Relaxed crystal structures

AgI3 (Cm), relaxed in r2SCAN+rVV10:
{"group": "Cm", "cell": {"a": 7.574, "b": 4.349, "c": 9.436, "beta": 112.56}, "sites": [["Ag", "2a", 0.26, 0, 0.894], ["I", "2a", -0.0392, 0, 0.0837], ["I", "2a", 0.9178, 0, 0.3849], ["I", "2a", 0.8846, 0, 0.6801]]}

Ag3SbI6 (R3), relaxed in r2SCAN+rVV10:
{"group": "R3", "cell": {"a": 7.613, "c": 22.245}, "sites": [["Sb", "3a", 0, 0, 0], ["Ag", "9b", 0.9832, 0.3087, 0.1496], ["I", "9b", 0.3409, 0.0166, 0.9395], ["I", "9b", 0.6537, -0.0123, 0.0927]]}

Ag2HgI4 (P-4m2), relaxed in r2SCAN+rVV10:
{"group": "P-4m2", "cell": {"a": 4.388, "c": 12.753}, "sites": [["Hg", "1a", 0, 0, 0], ["Ag", "1c", 0.5, 0.5, 0.5], ["Ag", "1d", 0, 0, 0.5], ["I", "2g", 0, 0.5, 0.1389], ["I", "2g", 0, 0.5, 0.6473]]}

AgI2Cl (Cm), relaxed in r2SCAN+rVV10:
{"group": "Cm", "cell": {"a": 7.365, "b": 4.236, "c": 8.991, "beta": 113.14}, "sites": [["Ag", "2a", 0.276, 0, 0.898], ["Cl", "2a", -0.0268, 0, 0.0276], ["I", "2a", 0.9414, 0, 0.3408], ["I", "2a", 0.9131, 0, 0.6363]]}

AgI2Cl (Cmc21), relaxed in r2SCAN+rVV10:
{"group": "Cmc2_1", "cell": {"a": 4.3, "b": 7.409, "c": 16.516}, "sites": [["Ag", "4a", 0, 0.1191, 0.4351], ["Cl", "4a", 0, 0.2478, -0.0077], ["I", "4a", 0, 0.0667, 0.1519], ["I", "4a", 0, 0.897, 0.2992]]}

Ag2HgI4 (I-42m), relaxed in r2SCAN+rVV10:
{"group": "I-42m", "cell": {"a": 6.357, "c": 12.648}, "sites": [["Hg", "2a", 0, 0, 0], ["Ag", "4d", 0, 0.5, 0.25], ["I", "8i", 0.2691, 0.2691, 0.1165]]}

Ag3AsI6 (R3), relaxed in r2SCAN+rVV10:
{"group": "R3", "cell": {"a": 7.553, "c": 21.879}, "sites": [["As", "3a", 0, 0, 0], ["Ag", "9b", 0.9727, 0.3158, 0.1525], ["I", "9b", 0.331, 0.0301, 0.9443], ["I", "9b", 0.6588, -0.0199, 0.0941]]}

Ag3AsI6 (P-3), relaxed in r2SCAN+rVV10:
{"group": "P-3", "cell": {"a": 7.562, "c": 14.371}, "sites": [["As", "2d", "2/3", "1/3", 0.0327], ["I", "6g", 0.9735, 0.3322, 0.1192], ["I", "6g", 0.6655, -0.0031, 0.3515], ["Ag", "6g", 0.3351, 0.0037, 0.4484]]}

Ag3AsI6 (C2/m), relaxed in r2SCAN+rVV10:
{"group": "C2/m", "cell": {"a": 7.358, "b": 12.65, "c": 7.202, "beta": 109.69}, "sites": [["Ag", "2a", 0, 0, 0], ["Ag", "4g", 0, 0.3417, 0], ["As", "2d", 0, 0.5, 0.5], ["I", "4i", 0.2444, 0, 0.7264], ["I", "8j", 0.238, 0.3362, 0.7488]]}
